Relaxed structures from a DFT study of N on Ge's site next to P on Ge's site in Ge (Fd-3m)

They can include metastable forms and reference structures, such as a clean host or a free molecule. Learned potentials proposed many of the starting structures, and made any amorphous part.

A periodic cell (Ge254NP), relaxed in HSE06:
256
Lattice="-11.372 11.372 11.372 11.372 -11.372 11.372 11.372 11.372 -11.372" pbc="T T T"
Ge 9.943 9.949 -7.11
Ge 7.047 7.113 -7.044
Ge 8.517 5.691 -5.681
Ge 14.211 5.688 -5.683
Ge 11.37 8.528 -5.691
Ge 8.539 11.382 -5.685
Ge 5.685 8.528 -5.535
Ge 7.048 4.327 -4.259
Ge 9.949 7.109 -4.263
Ge 4.265 12.792 -4.263
P 4.283 7.127 -4.245
Ge 7.142 9.985 -4.219
Ge 8.488 2.875 -2.851
Ge 14.211 2.825 -2.824
Ge 11.37 5.681 -2.843
Ge 17.057 5.682 -2.839
Ge 5.685 5.837 -2.843
Ge 2.993 8.528 -2.843
Ge 8.562 8.548 -2.823
Ge 5.705 11.405 -2.823
Ge 2.839 19.901 -2.839
Ge 4.269 4.327 -1.481
Ge 1.484 7.113 -1.481
Ge 7.103 1.426 -1.426
Ge 12.793 1.391 -1.391
Ge 18.489 1.427 -1.423
Ge 9.943 4.262 -1.422
Ge 15.638 4.253 -1.414
Ge 12.795 7.1 -1.425
Ge 7.142 7.153 -1.386
Ge 4.309 9.985 -1.386
Ge 9.975 9.962 -1.41
Ge 7.118 12.819 -1.41
Ge 4.256 15.639 -1.425
Ge 2.84 0.049 -0.051
Ge 14.212 -0.052 0.05
Ge 8.528 0.002 0
Ge 19.9 -0.001 0.002
Ge 11.368 2.833 0.004
Ge 17.061 2.827 0.01
Ge 5.677 2.875 -0.04
Ge 2.847 5.691 -0.011
Ge 8.539 5.687 0.01
Ge 14.216 5.68 0.001
Ge 5.705 8.548 0.034
Ge 11.381 8.52 0.002
Ge 2.843 11.382 0.01
Ge 8.528 11.372 0
Ge 5.677 14.225 0.002
Ge 2.837 17.06 0.001
Ge 1.421 -1.391 1.391
Ge 7.118 -1.423 1.427
Ge 18.475 -1.426 1.426
Ge 4.267 1.443 1.396
Ge 9.958 1.404 1.43
Ge 15.639 1.396 1.444
Ge 1.427 4.27 1.413
Ge 7.106 4.262 1.415
Ge 12.793 4.258 1.422
Ge 4.265 7.109 1.421
Ge 9.958 7.106 1.43
Ge 1.418 9.949 1.415
Ge 12.799 9.937 1.417
Ge 7.118 9.962 1.447
Ge 4.263 12.802 1.43
Ge 9.944 12.788 1.416
Ge 1.415 15.636 1.422
Ge 7.094 15.642 1.417
Ge 12.809 -1.506 1.508
Ge 2.839 -2.824 2.825
Ge -0.004 0.003 2.834
Ge 5.689 0.009 2.828
Ge 2.844 2.844 2.836
Ge 8.532 2.833 2.84
Ge 14.216 2.835 2.845
Ge 0.001 5.687 2.836
Ge 5.685 5.681 2.842
Ge 11.377 5.681 2.849
Ge 2.837 8.528 2.842
Ge 11.354 11.34 2.825
Ge -0.01 11.375 2.84
Ge 2.838 14.221 2.849
Ge 8.496 14.197 2.826
Ge -0.008 17.059 2.845
Ge 8.544 -2.852 2.851
Ge 19.86 -2.851 2.875
Ge 11.385 -0.024 2.857
Ge 17.049 -0.04 2.875
Ge 8.53 8.52 2.853
Ge 5.677 11.373 2.853
Ge 7.109 -4.265 4.267
Ge 10.036 -1.506 4.281
Ge 15.641 -1.481 4.328
Ge 4.266 -1.414 4.253
Ge 1.421 1.422 4.259
Ge 7.137 1.391 4.265
Ge 12.799 1.413 4.271
Ge 18.478 1.415 4.262
Ge -1.422 4.264 4.259
Ge 4.271 4.255 4.264
Ge 9.95 4.258 4.265
Ge 15.643 4.264 4.255
Ge 1.411 7.114 4.264
Ge 7.103 7.1 4.267
Ge 12.797 7.106 4.269
Ge 4.256 9.947 4.267
Ge 9.945 9.937 4.271
Ge -1.453 9.981 4.265
Ge 1.415 12.794 4.265
Ge 7.094 12.789 4.271
Ge -1.431 15.642 4.271
Ge 4.262 15.64 4.269
Ge 1.421 18.486 4.255
Ge 11.491 -2.986 5.702
Ge 5.685 -2.839 5.683
Ge 8.578 -0.052 5.684
Ge 2.844 0.001 5.681
Ge 14.219 -0.012 5.691
Ge 0.005 2.849 5.682
Ge 5.704 2.825 5.683
Ge 11.373 2.835 5.688
Ge 17.057 2.841 5.681
Ge -2.843 5.688 5.681
Ge 2.845 5.688 5.683
Ge 8.529 5.68 5.688
Ge 14.217 5.682 5.689
Ge -5.683 8.529 5.683
Ge -0.019 8.548 5.683
Ge 5.685 8.528 5.686
Ge 11.374 8.525 5.693
Ge -2.895 11.421 5.684
Ge 2.837 11.373 5.688
Ge 8.528 11.371 5.683
Ge -0.008 14.216 5.688
Ge 5.682 14.218 5.693
Ge 7.109 -7.105 7.107
Ge 4.265 -4.264 7.108
Ge 9.946 -4.266 7.106
Ge 12.856 -1.481 7.113
Ge 1.423 -1.425 7.1
Ge 7.111 -1.422 7.108
Ge -1.414 1.43 7.106
Ge 4.267 1.42 7.105
Ge 9.972 1.396 7.111
Ge -4.268 4.267 7.1
Ge 1.425 4.268 7.106
Ge 7.114 4.253 7.11
Ge 12.783 4.264 7.115
Ge -7.108 7.108 7.108
Ge -1.424 7.111 7.105
Ge 4.264 7.108 7.109
Ge 9.948 7.104 7.111
Ge -4.266 9.954 7.108
Ge 1.409 9.958 7.11
Ge 7.107 9.95 7.11
Ge -1.448 12.815 7.111
Ge 4.261 12.792 7.111
Ge 1.421 15.627 7.115
Ge 11.491 -5.671 8.387
Ge 8.544 -8.522 8.521
Ge 2.842 -2.844 8.529
Ge 8.527 -2.844 8.528
Ge 0.009 0.001 8.52
Ge 5.688 0.003 8.532
Ge 11.403 -0.04 8.521
Ge 2.849 2.846 8.525
Ge 8.538 2.827 8.533
Ge 14.209 2.841 8.529
Ge -2.842 2.853 8.52
Ge -5.687 5.686 8.529
Ge 0.002 5.692 8.525
Ge 5.689 5.682 8.529
Ge 11.353 5.682 8.548
Ge -2.84 8.531 8.532
Ge 2.839 8.533 8.529
Ge 8.532 8.532 8.532
Ge -5.688 11.371 8.528
Ge -0.016 11.381 8.533
Ge 5.688 11.375 8.532
Ge 12.809 -9.864 9.866
Ge 10.036 -7.091 9.866
Ge 7.111 -4.264 9.95
Ge 9.955 -1.426 9.946
Ge 1.427 1.417 9.938
Ge 12.79 1.415 9.95
Ge -1.427 4.27 9.938
Ge 9.955 9.961 9.949
Ge 4.266 -1.422 9.95
Ge 7.106 1.427 9.961
Ge 4.264 4.267 9.953
Ge 9.919 4.264 9.981
Ge -4.265 7.109 9.95
Ge 1.423 7.107 9.953
Ge 7.106 7.108 9.954
Ge 12.781 7.11 9.958
Ge -1.417 9.949 9.961
Ge 4.264 9.95 9.955
Ge -7.108 9.954 9.95
Ge 11.385 -8.515 11.348
Ge 8.578 -5.688 11.321
Ge 11.403 -2.851 11.332
Ge -0.018 2.825 11.34
Ge 5.688 -2.84 11.376
Ge 2.84 -0.001 11.372
Ge 8.531 -0.001 11.372
Ge 11.362 2.839 11.376
Ge 5.677 2.85 11.388
Ge -2.844 5.683 11.372
Ge 2.834 5.677 11.376
Ge 8.477 5.684 11.422
Ge -5.684 8.531 11.376
Ge 0.007 8.52 11.388
Ge 5.684 8.528 11.371
Ge 11.356 8.532 11.382
Ge 9.958 -9.943 12.776
Ge 7.137 -7.108 12.763
Ge 4.267 -4.268 12.792
Ge 9.972 -4.261 12.768
Ge 7.106 -1.411 12.799
Ge 4.256 1.424 12.797
Ge 9.932 1.429 12.802
Ge 1.39 4.234 12.76
Ge -7.111 7.111 12.792
Ge -1.419 7.099 12.797
Ge 4.262 7.106 12.79
Ge 9.924 7.111 12.816
Ge 7.022 4.281 12.88
Ge 8.532 -8.533 14.206
Ge 5.704 -5.69 14.197
Ge 2.849 -2.847 14.218
Ge 8.538 -2.84 14.2
Ge 5.677 0.015 14.223
Ge 2.792 2.825 14.197
Ge 8.504 2.857 14.229
Ge -0.018 5.635 14.197
Ge -5.69 5.692 14.218
Ge 5.543 5.701 14.335
Ge 2.858 8.386 14.335
Ge 7.114 -4.262 15.625
Ge 4.264 -1.419 15.639
Ge 1.39 1.388 15.606
Ge -1.456 4.234 15.606
Ge 7.022 1.508 15.653
Ge 3.896 4.381 15.754
Ge 1.538 6.74 15.754
N 2.405 5.248 16.621
Ge 2.834 0.004 17.049
Ge -0.018 2.825 17.007
Ge -2.839 5.677 17.049
Ge 5.543 2.962 17.074
Ge 1.538 4.381 18.112
Ge 1.423 -1.419 18.479
Ge -1.419 1.424 18.472
Ge 4.262 1.417 18.478
Ge 2.858 2.962 19.759
Ge 0.007 0.015 19.893

A periodic cell (Ge254NP), relaxed in r2SCAN:
256
Lattice="-11.3521 11.3521 11.3521 11.3521 -11.3521 11.3521 11.3521 11.3521 -11.3521" pbc="T T T"
Ge 9.926 9.932 -7.097
Ge 7.038 7.101 -7.034
Ge 8.503 5.68 -5.671
Ge 14.187 5.678 -5.674
Ge 11.35 8.513 -5.681
Ge 8.523 11.362 -5.675
Ge 5.674 8.513 -5.53
Ge 7.037 4.317 -4.252
Ge 9.932 7.096 -4.256
Ge 4.258 12.77 -4.256
P 4.268 7.108 -4.245
Ge 7.128 9.966 -4.213
Ge 14.187 2.82 -2.819
Ge 8.475 2.869 -2.845
Ge 11.35 5.671 -2.838
Ge 17.028 5.673 -2.834
Ge 5.674 5.821 -2.839
Ge 2.983 8.513 -2.839
Ge 8.546 8.533 -2.819
Ge 5.694 11.385 -2.819
Ge 2.834 19.866 -2.834
Ge 4.262 4.317 -1.476
Ge 1.479 7.101 -1.475
Ge 7.09 1.423 -1.423
Ge 12.77 1.39 -1.389
Ge 18.457 1.424 -1.42
Ge 15.611 4.246 -1.411
Ge 9.926 4.255 -1.419
Ge 7.127 7.139 -1.386
Ge 12.773 7.087 -1.422
Ge 9.957 9.944 -1.408
Ge 4.301 9.966 -1.385
Ge 7.106 12.796 -1.408
Ge 4.249 15.611 -1.422
Ge 14.188 -0.05 0.048
Ge 2.836 0.048 -0.05
Ge 8.513 0.002 0
Ge 19.865 -0.001 0.002
Ge 11.348 2.829 0.004
Ge 17.031 2.823 0.01
Ge 5.668 2.869 -0.038
Ge 2.842 5.68 -0.011
Ge 8.523 5.677 0.01
Ge 14.191 5.671 0.001
Ge 5.694 8.533 0.033
Ge 11.361 8.505 0.002
Ge 2.838 11.362 0.01
Ge 8.513 11.352 0
Ge 5.667 14.2 0.002
Ge 2.832 17.03 0.001
Ge 1.418 -1.389 1.39
Ge 7.104 -1.42 1.424
Ge 18.442 -1.423 1.424
Ge 4.259 1.441 1.394
Ge 9.94 1.402 1.427
Ge 15.611 1.394 1.441
Ge 1.424 4.263 1.411
Ge 7.094 4.255 1.413
Ge 12.77 4.251 1.42
Ge 4.258 7.096 1.418
Ge 9.94 7.094 1.427
Ge 1.416 9.932 1.413
Ge 7.106 9.944 1.444
Ge 12.777 9.921 1.415
Ge 4.255 12.779 1.427
Ge 9.927 12.766 1.414
Ge 1.413 15.609 1.42
Ge 7.082 15.615 1.415
Ge 12.786 -1.501 1.503
Ge 2.834 -2.82 2.821
Ge 8.528 -2.846 2.845
Ge -0.004 0.003 2.829
Ge 5.679 0.009 2.823
Ge 2.839 2.84 2.831
Ge 8.517 2.829 2.835
Ge 14.191 2.831 2.84
Ge 0.001 5.677 2.831
Ge 5.675 5.671 2.837
Ge 11.357 5.672 2.844
Ge 2.833 8.513 2.837
Ge 8.515 8.505 2.848
Ge 11.335 11.321 2.821
Ge -0.01 11.356 2.835
Ge 5.667 11.353 2.848
Ge 2.833 14.196 2.844
Ge 8.482 14.173 2.821
Ge -0.008 17.029 2.84
Ge 19.827 -2.845 2.869
Ge 11.365 -0.023 2.852
Ge 17.021 -0.039 2.869
Ge 4.259 -1.412 4.246
Ge 15.615 4.257 4.248
Ge 1.418 18.454 4.248
Ge 7.097 -4.257 4.26
Ge 10.016 -1.501 4.273
Ge 15.614 -1.476 4.318
Ge 1.418 1.419 4.252
Ge 7.124 1.39 4.257
Ge 12.776 1.411 4.263
Ge 18.446 1.413 4.255
Ge 4.263 4.247 4.257
Ge -1.419 4.257 4.252
Ge 9.933 4.251 4.257
Ge 1.409 7.102 4.257
Ge 7.091 7.087 4.26
Ge 12.774 7.094 4.261
Ge 4.249 9.93 4.26
Ge 9.928 9.921 4.263
Ge -1.449 9.963 4.257
Ge 1.413 12.771 4.257
Ge 7.082 12.767 4.263
Ge -1.428 15.615 4.263
Ge 4.255 15.613 4.261
Ge 11.467 -2.976 5.692
Ge 5.676 -2.834 5.673
Ge 8.561 -0.05 5.675
Ge 2.839 0.001 5.671
Ge 14.194 -0.011 5.681
Ge 0.005 2.843 5.672
Ge 5.694 2.82 5.673
Ge 11.353 2.831 5.678
Ge 17.027 2.837 5.672
Ge -2.838 5.678 5.671
Ge 2.84 5.678 5.673
Ge 8.514 5.671 5.678
Ge 14.192 5.673 5.679
Ge -5.673 8.514 5.673
Ge -0.018 8.532 5.673
Ge 5.675 8.513 5.676
Ge 11.354 8.51 5.683
Ge -2.889 11.4 5.675
Ge 2.832 11.353 5.678
Ge 8.512 11.351 5.674
Ge -0.008 14.192 5.678
Ge 5.672 14.193 5.683
Ge 7.097 -7.093 7.095
Ge 4.257 -4.257 7.095
Ge 9.928 -4.258 7.094
Ge 12.831 -1.476 7.101
Ge 1.421 -1.422 7.088
Ge 7.098 -1.419 7.096
Ge -1.412 1.427 7.094
Ge 4.26 1.417 7.093
Ge 9.954 1.394 7.098
Ge 7.102 4.246 7.098
Ge -4.261 4.259 7.088
Ge 1.422 4.261 7.094
Ge 12.761 4.257 7.102
Ge -7.096 7.096 7.096
Ge -1.421 7.098 7.093
Ge 4.257 7.095 7.096
Ge 9.931 7.092 7.099
Ge -4.258 9.936 7.096
Ge 1.407 9.94 7.098
Ge 7.094 9.932 7.097
Ge -1.445 12.793 7.098
Ge 4.254 12.77 7.099
Ge 1.418 15.6 7.102
Ge 11.468 -5.66 8.376
Ge 8.528 -8.507 8.506
Ge 2.837 -2.839 8.513
Ge 8.512 -2.839 8.513
Ge 0.009 0.001 8.506
Ge 5.677 0.004 8.517
Ge 11.382 -0.039 8.507
Ge -2.837 2.848 8.506
Ge 2.844 2.841 8.511
Ge 8.523 2.823 8.518
Ge 14.185 2.837 8.514
Ge -5.678 5.676 8.514
Ge 0.002 5.682 8.511
Ge 5.679 5.673 8.514
Ge 11.334 5.673 8.533
Ge -2.835 8.516 8.517
Ge 2.834 8.518 8.514
Ge 8.517 8.517 8.516
Ge -5.678 11.35 8.513
Ge -0.016 11.361 8.518
Ge 5.678 11.356 8.516
Ge 12.786 -9.849 9.852
Ge 10.017 -7.08 9.851
Ge 7.098 -4.257 9.933
Ge 4.258 -1.42 9.933
Ge 9.937 -1.423 9.929
Ge 1.424 1.415 9.921
Ge 7.094 1.424 9.944
Ge 12.768 1.413 9.933
Ge -1.424 4.263 9.921
Ge 4.256 4.259 9.936
Ge -4.258 7.097 9.933
Ge 1.421 7.095 9.936
Ge 7.094 7.096 9.937
Ge 12.759 7.097 9.941
Ge -7.095 9.936 9.933
Ge -1.415 9.932 9.943
Ge 4.257 9.933 9.937
Ge 9.938 9.943 9.932
Ge 9.903 4.257 9.963
Ge 11.365 -8.501 11.329
Ge 8.561 -5.678 11.302
Ge 11.383 -2.845 11.314
Ge -0.018 2.821 11.321
Ge 5.678 -2.835 11.356
Ge 2.835 -0.001 11.351
Ge 8.516 -0.001 11.352
Ge 5.667 2.845 11.367
Ge 11.342 2.835 11.356
Ge -2.84 5.673 11.351
Ge 2.829 5.668 11.357
Ge 8.463 5.674 11.4
Ge -5.674 8.516 11.356
Ge 0.006 8.506 11.367
Ge 5.674 8.513 11.35
Ge 11.336 8.517 11.362
Ge 7.124 -7.095 12.742
Ge 9.954 -4.254 12.746
Ge 1.388 4.227 12.739
Ge 9.94 -9.925 12.755
Ge 4.26 -4.26 12.77
Ge 7.094 -1.409 12.777
Ge 4.249 1.421 12.773
Ge 9.916 1.427 12.779
Ge -7.098 7.098 12.77
Ge -1.418 7.088 12.773
Ge 4.255 7.094 12.767
Ge 9.907 7.098 12.793
Ge 7.012 4.272 12.856
Ge 8.517 -8.517 14.181
Ge 5.694 -5.679 14.173
Ge 2.844 -2.842 14.193
Ge 8.523 -2.835 14.175
Ge 5.668 0.015 14.197
Ge 2.788 2.82 14.172
Ge 8.49 2.851 14.204
Ge -0.019 5.626 14.172
Ge -5.68 5.682 14.193
Ge 5.537 5.692 14.306
Ge 2.853 8.376 14.306
Ge 7.102 -4.255 15.598
Ge 4.256 -1.417 15.612
Ge 1.389 1.387 15.58
Ge 7.013 1.503 15.625
Ge -1.452 4.227 15.58
Ge 3.898 4.371 15.722
Ge 1.531 6.737 15.722
N 2.387 5.227 16.578
Ge 2.829 0.004 17.02
Ge -0.019 2.82 16.979
Ge 5.537 2.954 17.044
Ge -2.834 5.668 17.02
Ge 1.532 4.371 18.089
Ge 1.421 -1.417 18.447
Ge -1.418 1.421 18.44
Ge 4.255 1.415 18.446
Ge 2.853 2.954 19.728
Ge 0.006 0.015 19.859
